Relaxed structures: P63/mmc InGaO3(11-20) on Pm-3m KTaO3(110)

1 cell of InGaO3(11-20) on 3 of KTaO3(110), with [1-100] along [1-10]; the film is strained by −0.7% and −2.1% in the plane and +1.7% along its normal. The learned potential PET-MAD placed the film on the substrate, for up to three pairs of terminations. DFT then relaxed up to 6 Å on each side of the interface, with the rest of the substrate held and the rest of the film rigid, and the same atoms of each slab alone.

The interface (22 Ga, 22 In, 21 K, 129 O and 21 Ta atoms), relaxed in r2SCAN+rVV10:
215
Lattice="0 5.6315 0 -11.9461 0 0 0 0 51.2" pbc="T T F"
O -9.953 3.974 6.636
O -5.971 3.974 6.636
O -1.989 3.974 6.636
K -7.966 5.551 7.402
K -3.983 5.551 7.402
K -0.002 5.551 7.402
O -7.964 2.581 7.99
O -3.982 2.581 7.99
O 0 2.581 7.99
Ta -9.963 2.902 8.07
Ta -5.981 2.902 8.07
Ta -1.999 2.902 8.07
O -9.954 1.135 9.185
O -5.972 1.135 9.185
O -1.99 1.135 9.185
O -9.959 4.091 9.473
O -5.976 4.091 9.473
O -1.994 4.091 9.473
Ta -9.956 0.048 10.759
Ta -5.974 0.048 10.759
Ta -1.992 0.048 10.759
K -7.965 2.818 10.813
K -3.983 2.818 10.813
K -0.002 2.818 10.813
O -7.964 5.622 10.796
O -3.982 5.622 10.796
O 0 5.622 10.796
O -9.955 1.408 12.174
O -5.973 1.408 12.174
O -1.991 1.408 12.174
O -9.955 4.224 12.174
O -5.973 4.224 12.174
O -1.991 4.224 12.174
K -7.964 0 13.582
K -3.982 0 13.582
K 0 0 13.582
Ta -9.955 2.816 13.582
O -7.964 2.816 13.582
Ta -5.973 2.816 13.582
O -3.982 2.816 13.582
Ta -1.991 2.816 13.582
O 0 2.816 13.582
O -9.955 1.408 14.989
O -5.973 1.408 14.989
O -1.991 1.408 14.989
O -9.955 4.224 14.989
O -5.973 4.224 14.989
O -1.991 4.224 14.989
Ta -9.955 0 16.397
O -7.964 0 16.397
Ta -5.973 0 16.397
O -3.982 0 16.397
Ta -1.991 0 16.397
O 0 0 16.397
K -7.964 2.816 16.397
K -3.982 2.816 16.397
K 0 2.816 16.397
O -9.955 1.408 17.805
O -5.973 1.408 17.805
O -1.991 1.408 17.805
O -9.955 4.224 17.805
O -5.973 4.224 17.805
O -1.991 4.224 17.805
K -7.964 0 19.213
K -3.982 0 19.213
K 0 0 19.213
Ta -9.955 2.816 19.213
O -7.964 2.816 19.213
Ta -5.973 2.816 19.213
O -3.982 2.816 19.213
Ta -1.991 2.816 19.213
O 0 2.816 19.213
O -9.951 1.393 20.635
O -5.979 1.396 20.646
O -1.991 1.406 20.649
O -9.948 4.222 20.59
O -5.977 4.211 20.622
O -1.989 4.219 20.587
Ta -1.995 0.074 22.049
K -7.967 2.789 21.987
K -4.005 2.799 22.009
K -0.001 2.797 22.001
Ta -9.961 5.604 22.033
Ta -5.956 5.621 22.044
O -3.976 5.605 22.009
O -0.013 5.601 22.041
O -7.952 5.596 22.084
O -2.041 4.04 23.267
O -10.009 4.1 23.336
O -5.888 4.15 23.423
O -9.985 1.303 23.47
O -5.882 1.328 23.511
O -2.021 1.312 23.533
O -7.965 2.82 24.64
Ta -9.968 2.803 24.827
Ta -1.986 3.078 24.827
Ta -6.097 2.825 24.856
K -7.947 5.553 24.902
K -11.772 0.094 24.995
K -4.15 0.1 25.03
O -0.065 2.688 25.036
O -3.869 2.689 25.273
O -1.949 4.708 25.743
O -9.938 4.295 25.95
O -5.919 4.178 26.153
O -9.572 1.621 26.43
O -6.344 1.583 26.513
Ga -7.94 1.694 27.432
In -4.523 3.402 27.487
O -2.212 3.07 27.649
Ga -1.887 4.954 27.63
O -0.05 5.18 27.7
O -3.728 5.353 27.741
In -10.537 3.592 27.774
O -8.391 3.32 28.033
O -7.778 0.723 29.09
O -11.811 2.55 29.15
O -5.981 4.255 29.225
In -4.973 0.453 29.287
O -4.068 2.33 29.277
Ga -2.032 2.329 29.297
O -1.776 0.509 29.434
In -11.309 0.553 29.405
Ga -7.904 4.447 29.352
O -9.884 4.644 29.548
O -9.902 1.49 30.94
Ga -7.973 1.532 30.917
O -1.983 3.256 30.935
O -6.036 1.412 30.978
In -5.055 3.336 30.972
In -10.883 3.386 31.008
O -7.909 3.437 31.004
O -3.933 5.206 30.996
Ga -2.018 5.178 31.043
O -0.089 5.177 31.144
O -1.981 0.52 32.675
In -10.94 0.561 32.674
O -7.954 0.602 32.675
In -4.967 0.561 32.674
Ga -1.982 2.422 32.674
O -0.034 2.438 32.674
O -3.929 2.466 32.675
O -9.901 4.316 32.675
Ga -7.954 4.33 32.675
O -6.006 4.289 32.674
O -9.901 1.5 34.363
Ga -7.954 1.514 34.363
O -6.006 1.473 34.362
O -1.981 3.335 34.363
In -10.94 3.377 34.363
O -7.954 3.417 34.363
In -4.967 3.377 34.363
Ga -1.982 5.237 34.363
O -3.929 5.282 34.363
O -0.034 5.253 34.362
O -1.981 0.52 36.051
In -10.94 0.561 36.051
O -7.954 0.602 36.051
In -4.967 0.561 36.051
Ga -1.982 2.422 36.051
O -0.034 2.438 36.051
O -3.929 2.466 36.051
O -9.901 4.316 36.051
Ga -7.954 4.33 36.051
O -6.006 4.289 36.051
O -9.901 1.5 37.739
Ga -7.954 1.514 37.739
O -6.006 1.473 37.739
O -1.981 3.335 37.739
In -10.94 3.377 37.739
O -7.954 3.417 37.739
In -4.967 3.377 37.739
Ga -1.982 5.237 37.739
O -3.929 5.282 37.739
O -0.034 5.253 37.739
O -1.981 0.52 39.427
In -10.94 0.561 39.427
O -7.954 0.602 39.428
In -4.967 0.561 39.427
Ga -1.982 2.422 39.427
O -0.034 2.438 39.427
O -3.929 2.466 39.428
O -9.901 4.316 39.428
Ga -7.954 4.33 39.428
O -6.006 4.289 39.427
O -9.909 1.53 41.145
O -6.018 1.466 41.084
Ga -7.968 1.559 41.075
O -1.908 3.285 41.132
In -10.999 3.387 41.092
In -5.025 3.365 41.097
O -7.883 3.466 41.133
O -3.936 5.226 41.145
Ga -1.995 5.192 41.075
O -0.046 5.284 41.086
O -3.926 2.304 42.626
O -9.9 4.446 42.624
O -1.865 0.421 42.776
O -7.837 0.698 42.776
Ga -1.961 2.304 42.794
Ga -7.936 4.446 42.794
In -11.019 0.568 42.901
In -5.048 0.551 42.902
O 0 2.458 42.894
O -5.973 4.291 42.895
Ga -7.907 1.842 44.286
Ga -1.934 4.908 44.287
In -4.609 3.335 44.367
In -10.584 3.416 44.367
O -6.03 1.767 44.538
O -2.301 3.096 44.455
O -8.275 3.654 44.455
O -0.057 4.984 44.537
O -9.774 1.49 44.558
O -3.801 5.26 44.559

The strained slab of P63/mmc InGaO3(11-20) alone (22 Ga, 22 In and 66 O atoms), relaxed in r2SCAN+rVV10:
110
Lattice="0 5.6315 0 -11.9461 0 0 0 0 30.24" pbc="T T F"
O -9.778 1.518 6.627
O -6.038 1.794 6.629
O -0.065 5.018 6.629
O -3.805 5.293 6.627
O -2.303 3.135 6.719
O -8.277 3.677 6.72
In -10.591 3.448 6.813
In -4.617 3.363 6.812
Ga -7.914 1.869 6.883
Ga -1.94 4.943 6.883
In -11.035 0.6 8.274
In -5.062 0.581 8.273
O -0.005 2.5 8.277
O -5.979 4.312 8.276
O -1.853 0.457 8.391
O -7.825 0.724 8.392
Ga -1.966 2.338 8.374
Ga -7.941 4.475 8.374
O -3.928 2.334 8.543
O -9.902 4.477 8.544
O -9.903 1.553 10.021
O -1.911 3.316 10.037
O -7.886 3.496 10.037
O -3.93 5.263 10.022
O -6.023 1.497 10.088
Ga -7.968 1.588 10.092
In -10.994 3.416 10.08
In -5.021 3.397 10.075
Ga -1.995 5.225 10.092
O -0.05 5.313 10.088
O -1.981 0.55 11.743
In -10.94 0.591 11.743
O -7.954 0.632 11.743
In -4.967 0.591 11.743
O -3.929 2.496 11.743
Ga -1.982 2.452 11.743
O -0.034 2.468 11.743
O -9.901 4.346 11.744
O -6.006 4.319 11.743
Ga -7.954 4.36 11.743
O -9.901 1.531 13.432
Ga -7.954 1.545 13.432
O -6.006 1.503 13.431
In -10.94 3.407 13.431
O -7.954 3.447 13.432
In -4.967 3.407 13.431
O -1.981 3.366 13.432
O -3.929 5.312 13.432
Ga -1.982 5.268 13.431
O -0.034 5.284 13.431
O -1.981 0.55 15.12
In -10.94 0.591 15.119
O -7.954 0.632 15.12
In -4.967 0.591 15.119
O -3.929 2.496 15.12
Ga -1.982 2.452 15.119
O -0.034 2.468 15.119
O -9.901 4.346 15.12
O -6.006 4.319 15.119
Ga -7.954 4.36 15.12
O -9.901 1.531 16.808
Ga -7.954 1.545 16.808
O -6.006 1.503 16.808
In -10.94 3.407 16.808
O -7.954 3.447 16.808
In -4.967 3.407 16.808
O -1.981 3.366 16.808
O -3.929 5.312 16.808
Ga -1.982 5.268 16.808
O -0.034 5.284 16.808
O -1.981 0.55 18.496
In -10.94 0.591 18.496
O -7.954 0.632 18.496
In -4.967 0.591 18.496
O -3.929 2.496 18.496
Ga -1.982 2.452 18.496
O -0.034 2.468 18.496
O -9.901 4.346 18.497
O -6.006 4.319 18.496
Ga -7.954 4.36 18.496
Ga -7.968 1.589 20.144
Ga -1.995 5.222 20.143
O -6.018 1.496 20.153
O -9.909 1.56 20.214
O -1.908 3.316 20.201
In -10.999 3.417 20.16
In -5.025 3.395 20.166
O -7.883 3.496 20.202
O -3.937 5.256 20.213
O -0.047 5.314 20.155
O -3.926 2.334 21.694
O -9.9 4.476 21.693
O -1.865 0.451 21.844
O -7.837 0.728 21.844
Ga -1.962 2.335 21.863
Ga -7.937 4.476 21.863
In -11.019 0.598 21.97
In -5.048 0.581 21.971
O 0 2.488 21.963
O -5.973 4.321 21.964
Ga -7.907 1.872 23.355
In -10.584 3.447 23.436
In -4.61 3.366 23.436
Ga -1.934 4.938 23.355
O -2.301 3.126 23.524
O -8.275 3.684 23.524
O -9.774 1.52 23.627
O -6.03 1.797 23.607
O -0.058 5.015 23.606
O -3.801 5.29 23.628
